Relaxed crystal structures

AgCoO2 (P63/mmc), relaxed in r2SCAN+U:
{"group": "P6_3/mmc", "cell": {"a": 2.867, "c": 24.508}, "sites": [["Ag", "2a", 0, 0, 0], ["Ag", "2c", "1/3", "2/3", 0.25], ["Co", "4f", "1/3", "2/3", 0.625], ["O", "4e", 0, 0, 0.0858], ["O", "4f", "1/3", "2/3", 0.1642]]}

CoAuO2 (P63/mmc), relaxed in r2SCANh:
{"group": "P6_3/mmc", "cell": {"a": 2.881, "c": 12.101}, "sites": [["Au", "2c", "1/3", "2/3", 0.25], ["Co", "2a", 0, 0, 0], ["O", "4f", "1/3", "2/3", 0.0779]]}

TlCoO3 (Pnma), relaxed in r2SCAN+U:
{"group": "Pnma", "cell": {"a": 5.313, "b": 7.458, "c": 5.217}, "sites": [["Tl", "4c", 0.0466, 0.25, 0.9861], ["Co", "4b", 0, 0, 0.5], ["O", "4c", 0.4605, 0.25, 0.1005], ["O", "8d", 0.2927, 0.0546, 0.7049]]}

CoAuO2 (R-3m), relaxed in r2SCAN+U:
{"group": "R-3m", "cell": {"a": 2.891, "c": 54.648}, "sites": [["Au", "3a", 0, 0, 0], ["Au", "6c", 0, 0, 0.2222], ["Co", "3b", 0, 0, 0.5], ["Co", "6c", 0, 0, 0.3889], ["O", "6c", 0, 0, 0.0382], ["O", "6c", 0, 0, 0.1841], ["O", "6c", 0, 0, 0.2604]]}

CoAuO2 (P63/mmc), relaxed in r2SCAN+U:
{"group": "P6_3/mmc", "cell": {"a": 2.891, "c": 24.29}, "sites": [["Au", "2a", 0, 0, 0], ["Au", "2c", "1/3", "2/3", 0.25], ["Co", "4f", "1/3", "2/3", 0.625], ["O", "4e", 0, 0, 0.0859], ["O", "4f", "1/3", "2/3", 0.1642]]}

CoAuO2 (Pna21), relaxed in r2SCAN+U:
{"group": "Pna2_1", "cell": {"a": 6.437, "b": 6.326, "c": 6.077}, "sites": [["Au", "4a", 0.5833, 0.1225, 0.489], ["Co", "4a", 0.0392, 0.1341, 0.0915], ["O", "4a", 0.0274, 0.0798, 0.3923], ["O", "4a", 0.3231, 0.1761, 1.0398]]}
